Relaxed structures from a DFT study of C2H6 adsorbed on Al/Co-terminated CoAl(110)

They can include metastable forms and reference structures, such as a clean host or a free molecule. Learned potentials proposed many of the starting structures, and made any amorphous part.

A slab (Al32C2Co32H6), relaxed in rev-vdW-DF2 with the first 32 atoms held:
72
Lattice="9.8332 0 0 -3.2777 9.2708 0 0 0 25" pbc="T T F"
Al 0 0 6
Co 2.458 0 6
Al 4.917 0 6
Co 7.375 0 6
Co -0.819 2.318 6
Al 1.639 2.318 6
Co 4.097 2.318 6
Al 6.555 2.318 6
Al -1.639 4.635 6
Co 0.819 4.635 6
Al 3.278 4.635 6
Co 5.736 4.635 6
Co -2.458 6.953 6
Al 0 6.953 6
Co 2.458 6.953 6
Al 4.917 6.953 6
Co 0.819 1.159 8.007
Al 3.278 1.159 8.007
Co 5.736 1.159 8.007
Al 8.194 1.159 8.007
Al 0 3.477 8.007
Co 2.458 3.477 8.007
Al 4.917 3.477 8.007
Co 7.375 3.477 8.007
Co -0.819 5.794 8.007
Al 1.639 5.794 8.007
Co 4.097 5.794 8.007
Al 6.555 5.794 8.007
Al -1.639 8.112 8.007
Co 0.819 8.112 8.007
Al 3.278 8.112 8.007
Co 5.736 8.112 8.007
Co 2.457 0 9.997
Al 4.917 0 10.019
Co 7.374 0.001 9.998
Al 9.832 -0.001 10.019
Co -0.819 2.317 9.997
Al 1.639 2.318 10.022
Co 4.096 2.319 9.999
Al 6.556 2.318 10.019
Al -1.639 4.636 10.019
Co 0.821 4.635 9.999
Al 3.278 4.636 10.021
Co 5.737 4.636 9.998
Co -2.457 6.953 9.998
Al 0 6.953 10.019
Co 2.459 6.954 9.998
Al 4.917 6.954 10.018
Co 0.817 1.155 11.944
Co 5.735 1.16 11.942
Co 7.375 3.476 11.942
Co -0.818 5.794 11.942
Co 4.101 5.799 11.941
Co 0.819 8.112 11.943
Co 5.735 8.111 11.943
Co 2.459 3.479 11.952
Al 3.279 1.154 12.129
Al 8.191 1.157 12.142
Al -0.005 3.477 12.128
Al 4.922 3.48 12.134
Al 1.64 5.8 12.136
Al 6.558 5.795 12.145
Al -1.639 8.109 12.143
Al 3.277 8.114 12.145
H 2.433 3.499 14.547
H 0.974 1.459 14.9
C 2.352 3.024 15.545
H 0.172 2.896 15.567
C 1.051 2.24 15.676
H 3.233 2.374 15.663
H 2.422 3.829 16.292
H 0.976 1.743 16.654

A slab (Al32C2Co32H6), relaxed in rev-vdW-DF2 with the first 32 atoms held:
72
Lattice="9.8332 0 0 -3.2777 9.2708 0 0 0 25" pbc="T T F"
Al 0 0 6
Co 2.458 0 6
Al 4.917 0 6
Co 7.375 0 6
Co -0.819 2.318 6
Al 1.639 2.318 6
Co 4.097 2.318 6
Al 6.555 2.318 6
Al -1.639 4.635 6
Co 0.819 4.635 6
Al 3.278 4.635 6
Co 5.736 4.635 6
Co -2.458 6.953 6
Al 0 6.953 6
Co 2.458 6.953 6
Al 4.917 6.953 6
Co 0.819 1.159 8.007
Al 3.278 1.159 8.007
Co 5.736 1.159 8.007
Al 8.194 1.159 8.007
Al 0 3.477 8.007
Co 2.458 3.477 8.007
Al 4.917 3.477 8.007
Co 7.375 3.477 8.007
Co -0.819 5.794 8.007
Al 1.639 5.794 8.007
Co 4.097 5.794 8.007
Al 6.555 5.794 8.007
Al -1.639 8.112 8.007
Co 0.819 8.112 8.007
Al 3.278 8.112 8.007
Co 5.736 8.112 8.007
Al 0 0 10.019
Al 4.917 0 10.021
Co 7.375 0.001 9.998
Co -0.819 2.317 9.998
Al 1.639 2.318 10.019
Co 4.098 2.318 9.998
Al 6.556 2.319 10.019
Al -1.639 4.635 10.018
Co 0.819 4.635 9.998
Al 3.278 4.635 10.019
Co 5.735 4.636 9.998
Co -2.459 6.953 9.998
Al 0 6.952 10.021
Co 2.457 6.954 9.999
Al 4.917 6.953 10.019
Co -0.819 9.269 9.998
Co 0.82 1.158 11.942
Co 5.739 1.162 11.944
Co 2.459 3.476 11.942
Co 7.376 3.478 11.942
Co -0.822 5.79 11.942
Co 4.096 5.795 11.942
Co 0.818 8.11 11.95
Co 5.736 8.113 11.943
Al 3.275 1.163 12.128
Al 8.197 1.16 12.142
Al 0 3.475 12.145
Al 4.917 3.481 12.141
Al 1.638 5.789 12.137
Al 6.554 5.794 12.145
Al -1.643 8.11 12.139
Al 3.283 8.112 12.129
H 0.851 8.181 14.62
H 5.551 0.997 14.834
H 3.96 1.273 15.57
C 1.318 8.455 15.585
C 4.884 0.679 15.655
H 2.239 7.859 15.677
H 0.629 8.134 16.381
H 5.371 0.954 16.601

A slab (Al32C2Co32H6), relaxed in rev-vdW-DF2 with the first 32 atoms held:
72
Lattice="9.8332 0 0 -3.2777 9.2708 0 0 0 25" pbc="T T F"
Al 0 0 6
Co 2.458 0 6
Al 4.917 0 6
Co 7.375 0 6
Co -0.819 2.318 6
Al 1.639 2.318 6
Co 4.097 2.318 6
Al 6.555 2.318 6
Al -1.639 4.635 6
Co 0.819 4.635 6
Al 3.278 4.635 6
Co 5.736 4.635 6
Co -2.458 6.953 6
Al 0 6.953 6
Co 2.458 6.953 6
Al 4.917 6.953 6
Co 0.819 1.159 8.007
Al 3.278 1.159 8.007
Co 5.736 1.159 8.007
Al 8.194 1.159 8.007
Al 0 3.477 8.007
Co 2.458 3.477 8.007
Al 4.917 3.477 8.007
Co 7.375 3.477 8.007
Co -0.819 5.794 8.007
Al 1.639 5.794 8.007
Co 4.097 5.794 8.007
Al 6.555 5.794 8.007
Al -1.639 8.112 8.007
Co 0.819 8.112 8.007
Al 3.278 8.112 8.007
Co 5.736 8.112 8.007
Co 2.457 0 9.998
Al 4.917 0 10.019
Co 7.374 0 9.998
Co -0.819 2.317 9.998
Al 1.639 2.318 10.021
Co 4.096 2.319 9.999
Al 6.555 2.318 10.019
Al -1.639 4.636 10.019
Co 0.821 4.635 9.998
Al 3.278 4.636 10.021
Co 5.737 4.636 9.998
Co -2.458 6.953 9.998
Al 0 6.953 10.019
Co 2.458 6.954 9.998
Al 4.917 6.954 10.018
Al 6.555 9.27 10.019
Co 0.817 1.155 11.944
Co 5.735 1.16 11.942
Co 2.459 3.479 11.95
Co 7.375 3.476 11.942
Co -0.818 5.794 11.942
Co 4.1 5.798 11.942
Co 0.819 8.112 11.943
Co 5.735 8.111 11.942
Al 3.28 1.154 12.129
Al 8.191 1.157 12.141
Al -0.005 3.478 12.128
Al 4.921 3.479 12.137
Al 1.64 5.799 12.138
Al 6.557 5.794 12.145
Al -1.639 8.109 12.143
Al 3.277 8.114 12.145
H 2.416 3.414 14.607
H 0.903 1.395 14.845
H 0.132 2.818 15.573
C 2.314 2.891 15.577
C 0.993 2.136 15.659
H 3.176 2.212 15.668
H 2.399 3.653 16.366
H 0.895 1.593 16.61

A slab (Al32C2Co32H6), relaxed in rev-vdW-DF2 with the first 32 atoms held:
72
Lattice="9.8332 0 0 -3.2777 9.2708 0 0 0 25" pbc="T T F"
Al 0 0 6
Co 2.458 0 6
Al 4.917 0 6
Co 7.375 0 6
Co -0.819 2.318 6
Al 1.639 2.318 6
Co 4.097 2.318 6
Al 6.555 2.318 6
Al -1.639 4.635 6
Co 0.819 4.635 6
Al 3.278 4.635 6
Co 5.736 4.635 6
Co -2.458 6.953 6
Al 0 6.953 6
Co 2.458 6.953 6
Al 4.917 6.953 6
Co 0.819 1.159 8.007
Al 3.278 1.159 8.007
Co 5.736 1.159 8.007
Al 8.194 1.159 8.007
Al 0 3.477 8.007
Co 2.458 3.477 8.007
Al 4.917 3.477 8.007
Co 7.375 3.477 8.007
Co -0.819 5.794 8.007
Al 1.639 5.794 8.007
Co 4.097 5.794 8.007
Al 6.555 5.794 8.007
Al -1.639 8.112 8.007
Co 0.819 8.112 8.007
Al 3.278 8.112 8.007
Co 5.736 8.112 8.007
Al -0.001 -0.001 10.02
Co 2.457 0 9.999
Al 4.917 0 10.019
Co 7.374 0 9.998
Co -0.82 2.317 9.998
Al 1.639 2.318 10.021
Co 4.097 2.319 9.999
Al 6.555 2.318 10.019
Al -1.639 4.636 10.019
Co 0.82 4.636 9.998
Al 3.278 4.636 10.02
Co 5.736 4.635 9.999
Co -2.458 6.953 9.998
Al 0 6.954 10.019
Co 2.458 6.954 9.998
Al 4.917 6.953 10.018
Co 0.817 1.157 11.947
Co 5.736 1.16 11.943
Co 2.459 3.479 11.947
Co 7.374 3.476 11.943
Co -0.819 5.795 11.942
Co 4.098 5.798 11.942
Co 0.818 8.113 11.943
Co 5.734 8.11 11.942
Al 3.281 1.157 12.132
Al 8.191 1.157 12.141
Al -0.005 3.479 12.127
Al 4.919 3.479 12.141
Al 1.639 5.8 12.138
Al 6.556 5.794 12.146
Al -1.64 8.109 12.14
Al 3.276 8.113 12.145
H 2.275 3.45 14.732
H 0.888 1.331 14.762
C 1.68 3.175 15.622
H 0.741 3.749 15.575
H 2.358 1.101 15.73
C 1.419 1.673 15.669
H 0.8 1.395 16.535
H 2.238 3.518 16.506

A slab (Al32C2Co32H6), relaxed in rev-vdW-DF2 with the first 32 atoms held:
72
Lattice="9.8332 0 0 -3.2777 9.2708 0 0 0 25" pbc="T T F"
Al 0 0 6
Co 2.458 0 6
Al 4.917 0 6
Co 7.375 0 6
Co -0.819 2.318 6
Al 1.639 2.318 6
Co 4.097 2.318 6
Al 6.555 2.318 6
Al -1.639 4.635 6
Co 0.819 4.635 6
Al 3.278 4.635 6
Co 5.736 4.635 6
Co -2.458 6.953 6
Al 0 6.953 6
Co 2.458 6.953 6
Al 4.917 6.953 6
Co 0.819 1.159 8.007
Al 3.278 1.159 8.007
Co 5.736 1.159 8.007
Al 8.194 1.159 8.007
Al 0 3.477 8.007
Co 2.458 3.477 8.007
Al 4.917 3.477 8.007
Co 7.375 3.477 8.007
Co -0.819 5.794 8.007
Al 1.639 5.794 8.007
Co 4.097 5.794 8.007
Al 6.555 5.794 8.007
Al -1.639 8.112 8.007
Co 0.819 8.112 8.007
Al 3.278 8.112 8.007
Co 5.736 8.112 8.007
Al 0 0 10.019
Al 4.917 0 10.021
Co 7.374 0.001 9.998
Co -0.819 2.318 9.998
Al 1.639 2.318 10.019
Co 4.099 2.317 9.998
Al 6.556 2.318 10.02
Al -1.639 4.636 10.018
Co 0.82 4.635 9.998
Al 3.278 4.635 10.019
Co 5.736 4.636 9.998
Co -2.459 6.953 9.998
Al -0.001 6.952 10.02
Co 2.457 6.953 9.998
Al 4.917 6.953 10.019
Co -0.819 9.27 9.998
Co 0.82 1.158 11.942
Co 5.738 1.161 11.948
Co 2.46 3.476 11.943
Co 7.378 3.479 11.942
Co -0.821 5.792 11.942
Co 4.097 5.793 11.943
Co 0.818 8.108 11.945
Co 5.736 8.113 11.942
Al 3.274 1.161 12.128
Al 8.199 1.161 12.137
Al 0.002 3.476 12.145
Al 4.918 3.48 12.14
Al 1.639 5.79 12.141
Al 6.555 5.795 12.145
Al -1.642 8.11 12.14
Al 3.281 8.107 12.127
H 5.697 1.027 14.662
H 0.938 8.245 14.768
H 3.425 0.332 15.591
C 5.606 0.439 15.594
C 1.019 8.931 15.629
H 3.2 9.04 15.639
H 5.682 1.147 16.433
H 0.932 8.323 16.542
